Relaxed structures from a DFT study of gaseous TiCl2(NH3); name: amminedichlorotitanium

They can include metastable forms and fragments. An ion may have rearranged or come apart. Learned potentials proposed many of the starting structures.

The neutral form of TiCl2(NH3) (2 Cl, 3 H, 1 N and 1 Ti atoms, triplet), relaxed in ωB97X-D3(BJ):
7
pbc="F F F"
Ti -1.107 -0.544 0.373
Cl -2.184 0.893 1.782
Cl -0.808 -2.469 -0.836
N 0.787 0.416 -0.248
H 0.887 1.35 0.137
H 0.837 0.486 -1.26
H 1.589 -0.132 0.052

The cation of TiCl2(NH3) (2 Cl, 3 H, 1 N and 1 Ti atoms, charge +1, doublet), relaxed in ωB97X-D3(BJ):
7
pbc="F F F"
Ti -1.138 -0.471 -0.036
Cl -2.198 0.583 1.51
Cl -0.831 -2.591 -0.233
N 0.775 0.498 -0.297
H 0.951 1.137 0.479
H 0.918 1.039 -1.151
H 1.524 -0.196 -0.271

The anion of TiCl2(NH3) (2 Cl, 3 H, 1 N and 1 Ti atoms, charge -1, doublet), relaxed in ωB97X-D3(BJ):
7
pbc="F F F"
Ti -0.957 -0.362 0.581
Cl -2.438 0.476 2.141
Cl -0.818 -2.409 -0.516
N 0.818 0.477 -0.413
H 1.055 1.434 -0.152
H 0.693 0.476 -1.432
H 1.647 -0.092 -0.21
